Relaxed crystal structures

CdCrF5 (C2/c), relaxed in r2SCAN+U:
{"group": "C2/c", "cell": {"a": 8.874, "b": 6.428, "c": 7.5, "beta": 115.05}, "sites": [["Cr", "4a", 0, 0, 0], ["Cd", "4e", 0, 0.5426, 0.25], ["F", "4e", 0, 0.9258, 0.25], ["F", "8f", -0.0185, 0.2943, 0.0244], ["F", "8f", 0.2326, 1.0306, 0.1221]]}

CrClF2 (I41/amd), relaxed in r2SCAN+U:
{"group": "I4_1/amd", "origin": 2, "cell": {"a": 8.028, "c": 9.386}, "sites": [["Cr", "8c", 0, 0, 0], ["Cl", "8e", 0, 0.25, 0.1329], ["F", "16g", 0.8319, 0.0819, 0.875]]}

Cr3O2F5 (C2/c), relaxed in r2SCAN+U:
{"group": "C2/c", "cell": {"a": 17.053, "b": 4.655, "c": 5.381, "beta": 88.48}, "sites": [["Cr", "4d", 0.25, 0.25, 0.5], ["Cr", "8f", 0.1023, 0.2276, 0.2071], ["O", "8f", 0.1491, 0.068, 0.499], ["F", "8f", 0.2106, 0.4238, 0.1963], ["F", "8f", 0.0739, 0.5605, 0.4101], ["F", "4e", 0, 0.0687, 0.25]]}

Cr2HF7 (I41md), relaxed in r2SCAN+U:
{"group": "I4_1md", "cell": {"a": 7.191, "c": 10.175}, "sites": [["Cr", "8b", 0, 0.2517, 0], ["F", "4a", 0, 0, 0.0685], ["F", "4a", 0, 0, 0.685], ["F", "16c", 0.1872, 0.1854, 0.8763], ["F", "4a", 0, 0, 0.342], ["H", "4a", 0, 0, 0.2506]]}

Cr2ClF5 (C2), relaxed in r2SCAN+U:
{"group": "C2", "cell": {"a": 9.651, "b": 4.975, "c": 5.495, "beta": 125.42}, "sites": [["Cr", "4c", 0.2618, 0, 0.262], ["Cl", "2a", 0, 0.2061, 0], ["F", "2b", 0, 0.3885, 0.5], ["F", "4c", 0.313, 0.2396, 0.578], ["F", "4c", 0.3138, 0.2595, 0.0675]]}

CrHF2 (I41/amd), relaxed in r2SCAN+U:
{"group": "I4_1/amd", "origin": 2, "cell": {"a": 6.667, "c": 10.56}, "sites": [["Cr", "8c", 0, 0, 0], ["H", "8e", 0, 0.25, 0.0431], ["F", "16g", 0.7976, 0.0476, 0.875]]}

Li2CrF6 (P42/mnm), relaxed in r2SCAN+U:
{"group": "P4_2/mnm", "cell": {"a": 4.56, "c": 8.822}, "sites": [["Cr", "2a", 0, 0, 0], ["Li", "4e", 0, 0, 0.3345], ["F", "4f", 0.2814, 0.2814, 0], ["F", "8j", 0.3067, 0.3067, 0.347]]}

RbCr2F6 (C2/c), relaxed in r2SCAN+U:
{"group": "I2/a", "cell": {"a": 7.484, "b": 10.533, "c": 7.102, "beta": 92.52}, "sites": [["Cr", "4a", 0, 0, 0], ["Cr", "4c", 0.75, 0.25, 0.75], ["Rb", "4e", 0.25, 0.3834, 0], ["F", "4e", 0.25, 0.0428, 0], ["F", "4e", 0.25, 0.6669, 0], ["F", "8f", 0.0391, 0.8577, 0.1658], ["F", "8f", 0.0218, 0.8961, 0.7865]]}

CrBrF2 (I41/amd), relaxed in r2SCAN+U:
{"group": "I4_1/amd", "origin": 2, "cell": {"a": 8.275, "c": 9.121}, "sites": [["Cr", "8c", 0, 0, 0], ["Br", "8e", 0, 0.25, 0.1577], ["F", "16g", 0.8368, 0.0868, 0.875]]}
